Relaxed structures from a DFT study of these cases:
- the reaction C4H10O3P* + H2 → BuPO3H2 + H* at a full inhibitor layer of butylphosphonic acid (bound by BuPO3H2 + OH* → PC4H10O3* + H2O; 3.4 per nm²) on amorphous SiO2 with 4.1 OH per nm²
- H2 adsorbed on a full inhibitor layer of butylphosphonic acid (bound by BuPO3H2 + OH* → PC4H10O3* + H2O; 3.4 per nm²) on amorphous SiO2 with 4.1 OH per nm²

They can include metastable forms and reference structures, such as a clean host or a free molecule. Learned potentials proposed many of the starting structures, and made any amorphous part.

A slab (C16H48O67P4Si29), relaxed in r2SCAN+rVV10 with the first 34 atoms held:
164
Lattice="12.0481 0 0 -0.1842 12.0409 0 0 0 32.5" pbc="T T F"
H 6.495 8.504 6
H 1.397 2.37 6.221
H 5.891 4.253 6.189
H 11.44 11.547 6.236
O 0.269 11.591 6.618
O 0.771 2.226 6.933
O 8.161 3.645 7.092
H 10.633 4.226 7.212
Si 6.606 3.958 7.436
Si 6.571 8.685 7.449
Si 0.771 0.764 7.654
O 7.192 10.182 7.744
H 2.94 4.14 7.884
Si 9.444 3.98 8.027
O 5.941 2.668 8.148
O 7.549 7.546 8.092
O 5.076 8.57 8.086
O 2.237 0.405 8.21
O 6.488 5.182 8.481
O 9.145 0.083 8.704
O 11.695 0.874 8.784
O 9.067 5.368 8.81
O 3.884 10.753 8.875
O 9.703 2.679 8.951
Si 7.654 6.183 8.968
Si 7.948 10.878 9.001
Si 3.326 0.06 9.347
Si 10.2 1.178 9.301
Si 4.285 9.267 9.312
O 8.806 9.659 9.647
O 2.968 8.441 9.835
O 6.863 11.426 10.101
O 5.329 9.28 10.562
O 2.308 11.819 10.685
Si 3.004 4.298 9.33
O 2.996 5.893 9.474
O 4.467 1.165 9.66
Si 5.354 2.519 9.658
O 4.374 3.749 9.985
O 1.796 3.592 10.15
O 7.314 6.466 10.517
Si 2.849 7.026 10.583
O 6.533 2.632 10.77
O 10.344 1.105 10.9
Si 9.188 9.484 11.221
O 1.412 6.802 11.309
O 10.663 10.04 11.501
O 11.735 3.287 11.564
O 4.134 7.036 11.586
O 9.036 3.187 11.744
Si 1.303 3.318 11.672
O 9.017 7.971 11.744
Si 7.108 11.5 11.71
Si 10.447 2.378 11.912
Si 4.989 8.391 11.921
O 7.939 0.882 12.05
Si 7.6 2.46 11.973
Si 7.686 7.065 11.963
Si 2.004 0.297 12.13
O 8.16 10.36 12.1
O 1.971 1.928 12.216
O 0.317 11.836 12.354
O 6.421 7.939 12.524
O 1.727 4.576 12.64
Si 1.194 6.113 12.767
Si 11.411 10.63 12.804
O 5.871 11.329 12.751
O 4.014 9.251 12.885
O 8.033 5.899 13.007
O 0.25 9.378 13.319
O 2.746 11.611 13.25
O 10.716 1.81 13.383
O 11.731 6.079 13.381
O 7.046 2.832 13.451
O 1.925 7.192 13.755
O 10.379 11.264 13.902
Si 3.362 10.279 13.952
Si 1.128 8.498 14.355
Si 5.898 11.398 14.389
Si 10.236 0.726 14.465
Si 8.534 5.603 14.52
O 9.291 4.171 14.565
O 8.698 1.075 14.799
Si 7.339 1.968 14.806
O 6.156 0.863 14.916
Si 11.297 6.496 14.899
O 9.695 6.747 14.92
O 2.271 9.509 14.885
O 7.147 10.514 14.938
O 4.534 10.756 14.946
O 0.03 7.854 15.371
H 1.684 0.189 15.537
H 9.526 3.972 15.501
H 7.429 5.759 15.464
H 8.79 8.077 15.61
O 11.124 1.031 15.784
O 11.742 5.329 15.948
O 7.949 8.409 15.985
O 7.255 2.931 16.09
H 1.856 1.746 16.345
P 7.796 9.943 16.263
C 1.636 0.685 16.512
O 9.059 10.645 16.585
H 3.643 0.171 17.016
P 11.981 0.618 17.044
H 10.539 10.886 17.128
O 9.797 4.337 17.196
H 5.616 9.611 17.15
O 11.48 11.159 17.333
P 11.169 4.909 17.382
C 2.657 0.073 17.479
H 8.097 0.666 17.595
C 6.562 9.984 17.552
H 2.272 11.041 17.579
P 6.941 2.741 17.665
H 10.526 7.132 17.838
H 6.402 11.033 17.828
O 5.553 2.366 17.943
H 9.17 1.987 18.003
O 0.165 3.958 17.982
H 8.28 4.365 17.952
H 11.97 2.934 18.061
C 8.181 1.567 18.212
O 11.67 1.551 18.164
O 7.359 4.148 18.24
C 11.166 6.407 18.356
H 0.132 6.818 18.351
H 7.024 8.1 18.489
H 2.887 1.8 18.733
C 7.013 9.159 18.764
C 2.703 0.728 18.855
H 8.043 9.424 19.025
H 4.773 0.285 19.236
H 1.736 0.624 19.355
H 8.827 11.347 19.492
C 3.804 0.122 19.711
C 8.047 1.211 19.694
H 5.093 9.1 19.727
H 9.68 5.712 19.765
C 10.668 6.186 19.785
H 3.469 11.088 19.843
H 10.091 0.6 19.943
H 7.041 0.825 19.888
C 6.124 9.367 19.982
C 9.094 0.193 20.131
H 9.882 8.166 20.067
H 6.108 10.432 20.238
H 8.144 2.12 20.297
H 11.339 5.488 20.295
H 11.559 7.992 20.543
C 10.585 7.491 20.57
H 3.84 0.58 20.701
H 6.594 7.481 20.942
C 6.599 8.549 21.173
H 7.618 8.826 21.451
C 8.766 11.838 21.593
H 7.775 11.426 21.799
H 9.506 11.086 21.878
C 10.151 7.27 22.012
H 5.962 8.706 22.045
H 9.177 6.778 22.055
H 9.088 0.661 22.247
H 10.866 6.636 22.541
H 10.074 8.212 22.556
